Relaxed structures from a DFT study of the reaction MoOCl4* → MoCl4* + O* on Mo(110) precovered with 7.1 CH3 per nm²

They can include metastable forms and reference structures, such as a clean host or a free molecule. Learned potentials proposed many of the starting structures, and made any amorphous part.

A slab (C8H24Mo64), relaxed in rev-vdW-DF2 with the first 32 atoms held:
96
Lattice="10.9074 0 0 -3.6358 10.2836 0 0 0 25" pbc="T T F"
Mo 0 0 6
Mo 2.727 0 6
Mo 5.454 0 6
Mo 8.181 0 6
Mo -0.909 2.571 6
Mo 1.818 2.571 6
Mo 4.545 2.571 6
Mo 7.272 2.571 6
Mo -1.818 5.142 6
Mo 0.909 5.142 6
Mo 3.636 5.142 6
Mo 6.363 5.142 6
Mo -2.727 7.713 6
Mo 0 7.713 6
Mo 2.727 7.713 6
Mo 5.454 7.713 6
Mo 0.909 1.285 8.226
Mo 3.636 1.285 8.226
Mo 6.363 1.285 8.226
Mo 9.089 1.285 8.226
Mo 0 3.856 8.226
Mo 2.727 3.856 8.226
Mo 5.454 3.856 8.226
Mo 8.181 3.856 8.226
Mo -0.909 6.427 8.226
Mo 1.818 6.427 8.226
Mo 4.545 6.427 8.226
Mo 7.272 6.427 8.226
Mo -1.818 8.998 8.226
Mo 0.909 8.998 8.226
Mo 3.636 8.998 8.226
Mo 6.363 8.998 8.226
Mo 10.89 -0.001 10.44
Mo 4.552 2.561 10.439
Mo 3.623 5.151 10.445
Mo -2.728 7.731 10.435
Mo 5.455 0.001 10.504
Mo 1.833 2.542 10.456
Mo -0.905 2.564 10.467
Mo 7.289 2.568 10.459
Mo 0.91 5.148 10.466
Mo 6.369 5.149 10.451
Mo 9.084 5.141 10.477
Mo 0.004 7.701 10.458
Mo 2.71 7.722 10.472
Mo 5.452 7.742 10.466
Mo -0.917 10.276 10.457
Mo 4.553 10.274 10.452
Mo 5.531 3.884 12.539
Mo 0.99 1.262 12.612
Mo 6.373 1.285 12.613
Mo 9.101 1.321 12.6
Mo -0.029 3.78 12.602
Mo 2.745 3.884 12.59
Mo 4.421 6.413 12.565
Mo 7.267 6.385 12.629
Mo -0.935 6.466 12.63
Mo 6.341 8.945 12.642
Mo -1.811 8.979 12.56
Mo 0.925 9.022 12.614
Mo 8.198 3.859 12.706
Mo 1.744 6.356 12.716
Mo 3.641 1.33 12.796
Mo 3.647 9.004 12.794
C 9.499 2.892 14.406
C 6.883 4.825 14.4
C 3.118 5.472 14.395
C 5.101 1.671 14.592
H -0.328 3.169 14.63
H 5.847 4.448 14.636
H 4.171 5.839 14.609
H 6.805 5.939 14.641
C 0.164 6.162 14.608
C 2.21 8.905 14.619
C 5.112 8.922 14.649
H 1.059 1.141 14.734
C 2.185 1.234 14.651
H 6.228 1.614 14.711
H 9.483 1.782 14.654
H 3.159 4.37 14.662
H 6.245 8.891 14.745
H 1.083 9.009 14.723
H -0.935 6.385 14.772
H 4.841 2.644 15.038
H 0.338 5.187 15.091
H 2.457 7.975 15.148
H 2.541 0.339 15.188
H 2.423 2.128 15.248
H 7.488 4.446 15.237
H 2.529 5.902 15.219
H 0.662 6.938 15.205
H 4.798 8.026 15.208
H 2.586 9.741 15.222
H 4.825 9.814 15.229
H 4.727 0.89 15.27
H 8.949 3.335 15.25
